Relaxed structures from a DFT study of one Ir atom on free-standing monolayer 1H-MoTe2 with one Mo vacancy

They can include metastable forms and reference structures, such as a clean host or a free molecule. Learned potentials proposed many of the starting structures, and made any amorphous part.

A slab (IrMo20Te42, net moment 1 μB), relaxed in r2SCAN+rVV10:
63
Lattice="15.928 3.0653 0 -10.6187 12.2614 0 0 0 18" pbc="T T F"
Te 3.242 14.096 6.532
Te 1.694 11.108 6.745
Te 12.416 5.143 6.787
Te 5.371 11.199 6.786
Te -0.114 14.253 6.751
Te 7.032 2.01 6.885
Te 1.768 5.013 6.946
Te -1.756 5.053 6.897
Te 5.305 5.071 6.914
Te 8.851 5.084 6.873
Te -0.028 8.075 6.882
Te 3.54 8.136 6.876
Te 7.087 8.147 6.871
Te -3.576 8.151 6.9
Te 10.615 8.162 6.867
Te -5.377 11.242 6.931
Te -1.81 11.18 6.859
Te 8.836 11.247 6.887
Te 3.545 2.025 6.959
Te 0.049 1.783 7.187
Te -9.029 11.369 7.188
Mo 12.227 3.089 8.491
Mo 3.497 12.052 8.494
Mo 8.827 3.009 8.647
Mo 10.655 6.103 8.648
Mo 1.732 9.15 8.647
Mo 0.018 12.229 8.59
Mo -1.793 3.04 8.713
Mo 5.318 3.036 8.738
Mo -3.55 6.098 8.679
Mo -0.008 6.063 8.718
Mo 3.54 6.124 8.697
Mo 7.091 6.115 8.674
Mo -1.773 9.148 8.669
Mo -5.345 9.186 8.711
Mo 5.323 9.203 8.652
Mo 8.854 9.173 8.67
Mo -3.533 12.228 8.682
Mo 7.069 12.201 8.712
Mo 1.887 3.041 8.821
Mo -7.014 12.334 8.815
Te 3.892 14.471 9.485
Te 12.389 4.994 10.44
Te 8.871 5.069 10.437
Te -1.723 11.212 10.434
Te 1.771 11.228 10.4
Te 5.236 11.257 10.446
Te 0.03 14.261 10.39
Te 7.121 2.005 10.492
Te -1.807 5.09 10.512
Te 1.805 5.148 10.546
Te 5.334 5.12 10.488
Te -3.546 8.147 10.474
Te -0.009 8.142 10.479
Te 10.616 8.122 10.464
Te 3.54 8.194 10.451
Te 7.073 8.163 10.46
Te -5.231 11.211 10.539
Te 8.846 11.178 10.51
Te 3.627 2.065 10.633
Te 0.02 2.253 10.7
Te -8.625 11.107 10.693
Ir 5.186 15.219 11.468

A slab (IrMo20Te42, net moment 3 μB), relaxed in r2SCAN+rVV10:
63
Lattice="15.928 3.0653 0 -10.6187 12.2614 0 0 0 18" pbc="T T F"
Te -1.758 5.134 7.139
Te -5.269 11.214 7.148
Te 7.077 2.024 7.222
Te 3.568 2.058 7.188
Te 1.767 5.133 7.164
Te 5.305 5.118 7.215
Te 8.848 5.101 7.196
Te 12.398 5.082 7.231
Te -7.065 8.171 7.172
Te -3.546 8.167 7.226
Te 0.004 8.155 7.216
Te 3.547 8.173 7.189
Te 7.089 8.178 7.222
Te 10.633 8.162 7.211
Te -1.768 11.217 7.189
Te 1.754 11.21 7.21
Te 5.314 11.23 7.194
Te 3.429 14.229 7.156
Te -0.044 14.272 7.187
Te 0.014 1.929 7.388
Te -8.863 11.29 7.352
Mo 12.343 2.98 9
Mo 5.309 3.069 9
Mo 8.856 3.059 9
Mo -1.81 3.202 9
Mo 1.873 3.168 9
Mo -3.505 6.106 9
Mo -0.01 6.093 9
Mo 7.092 6.122 9
Mo 10.604 6.114 9
Mo 3.513 6.155 9
Mo -5.342 9.213 9
Mo -1.761 9.2 9
Mo 1.788 9.174 9
Mo 5.292 9.201 9
Mo 8.875 9.221 9
Mo -3.531 12.205 9
Mo -0.022 12.246 9
Mo 3.532 12.244 9
Mo 7.109 12.179 9
Mo -6.895 12.293 9
Ir 5.068 15.08 9
Te 0.014 1.929 10.611
Te -8.863 11.29 10.648
Te 7.077 2.024 10.778
Te 3.568 2.058 10.812
Te 1.767 5.133 10.835
Te 5.304 5.118 10.785
Te 8.848 5.101 10.804
Te 12.398 5.082 10.769
Te -7.065 8.171 10.827
Te -3.546 8.167 10.774
Te 0.004 8.155 10.784
Te 3.547 8.173 10.811
Te 7.089 8.178 10.778
Te 10.633 8.162 10.789
Te -1.768 11.217 10.811
Te 1.754 11.21 10.79
Te 5.314 11.23 10.806
Te 3.43 14.229 10.843
Te -0.044 14.272 10.813
Te -1.759 5.134 10.861
Te -5.269 11.214 10.852

A slab (IrMo20Te42, net moment 3 μB), relaxed in r2SCAN+rVV10:
63
Lattice="15.928 3.0653 0 -10.6187 12.2614 0 0 0 18" pbc="T T F"
Te 1.751 5.148 7.138
Te 3.512 2.023 7.229
Te 7.052 2.044 7.188
Te -1.768 5.141 7.163
Te 5.279 5.105 7.212
Te 8.828 5.094 7.227
Te 12.352 5.129 7.186
Te -7.057 8.151 7.216
Te -3.528 8.175 7.188
Te 0 8.176 7.219
Te 3.537 8.186 7.22
Te 7.076 8.164 7.193
Te 10.628 8.178 7.212
Te -8.741 11.167 7.154
Te -5.269 11.22 7.186
Te 1.758 11.248 7.167
Te 5.305 11.234 7.197
Te -1.761 11.25 7.224
Te -0.045 14.29 7.152
Te -0.022 1.94 7.391
Te 3.557 14.365 7.352
Mo 8.826 3.011 9
Mo 5.302 3.055 9
Mo 12.207 3.107 9
Mo -1.885 3.177 9
Mo 1.801 3.215 9
Mo 0.007 6.106 9
Mo 3.491 6.127 9
Mo 7.047 6.138 9
Mo 10.613 6.137 9
Mo -3.513 6.157 9
Mo -5.277 9.196 9
Mo -1.783 9.192 9
Mo 1.761 9.236 9
Mo 5.333 9.203 9
Mo 8.842 9.176 9
Ir -10.374 12.027 9
Mo -7.041 12.182 9
Mo 3.506 12.187 9
Mo 7.086 12.249 9
Mo -3.555 12.278 8.999
Mo 0.035 12.286 9
Te -0.023 1.94 10.61
Te 3.556 14.364 10.649
Te 3.513 2.023 10.771
Te 7.052 2.044 10.811
Te -1.768 5.141 10.837
Te 5.279 5.105 10.788
Te 8.828 5.094 10.772
Te 12.352 5.129 10.814
Te -7.057 8.151 10.784
Te -3.528 8.175 10.812
Te -0.001 8.176 10.781
Te 3.537 8.187 10.779
Te 7.076 8.164 10.806
Te 10.627 8.178 10.788
Te -8.741 11.167 10.846
Te -5.269 11.22 10.813
Te 1.758 11.248 10.832
Te 5.305 11.234 10.803
Te -1.761 11.25 10.775
Te -0.045 14.29 10.847
Te 1.751 5.149 10.862

A slab (IrMo20Te42, net moment 3 μB), relaxed in r2SCAN+rVV10:
63
Lattice="15.928 3.0653 0 -10.6187 12.2614 0 0 0 18" pbc="T T F"
Te -5.294 11.21 6.747
Te -0.029 14.265 6.742
Te 3.519 2.027 6.796
Te 7.054 2.022 6.777
Te -1.763 5.121 6.754
Te 1.761 5.121 6.758
Te 5.296 5.096 6.777
Te 8.856 5.085 6.783
Te 12.406 5.086 6.804
Te -7.056 8.155 6.759
Te -3.549 8.17 6.788
Te -0.003 8.151 6.786
Te 3.543 8.182 6.776
Te 7.084 8.169 6.781
Te 10.634 8.15 6.775
Te -1.761 11.227 6.786
Te 1.748 11.221 6.756
Te 5.311 11.244 6.78
Te -0.002 1.902 7.102
Te -8.917 11.269 7.061
Te 3.602 14.333 7.065
Mo 8.836 3.017 8.566
Mo 5.292 3.055 8.58
Mo 12.217 3.052 8.612
Mo -1.84 3.18 8.619
Mo 1.845 3.169 8.619
Mo -3.529 6.127 8.574
Mo -0.003 6.104 8.59
Mo 3.526 6.145 8.568
Mo 7.075 6.115 8.563
Mo 10.626 6.116 8.582
Mo -5.328 9.199 8.587
Mo -1.769 9.182 8.572
Mo 1.757 9.191 8.572
Mo 5.314 9.205 8.578
Mo 8.879 9.183 8.568
Mo 3.492 12.118 8.607
Mo 7.123 12.124 8.606
Mo -3.543 12.228 8.571
Mo -6.923 12.265 8.615
Mo 0.018 12.258 8.586
Te 3.553 2.045 10.411
Te 7.057 2.025 10.363
Te 5.306 5.109 10.359
Te 8.839 5.084 10.352
Te 12.372 5.099 10.402
Te -1.792 5.181 10.436
Te 1.793 5.18 10.427
Te -3.541 8.171 10.367
Te -0.007 8.161 10.37
Te 3.546 8.181 10.365
Te 7.089 8.156 10.354
Te 10.63 8.151 10.371
Te -8.611 11.104 10.447
Te -5.228 11.205 10.437
Te -1.764 11.221 10.366
Te 1.717 11.172 10.425
Te 5.313 11.212 10.412
Te 8.9 11.17 10.418
Te 3.292 14.158 10.446
Te -0.095 14.264 10.435
Te -0.002 2.29 10.464
Ir 5.302 15.299 11.258
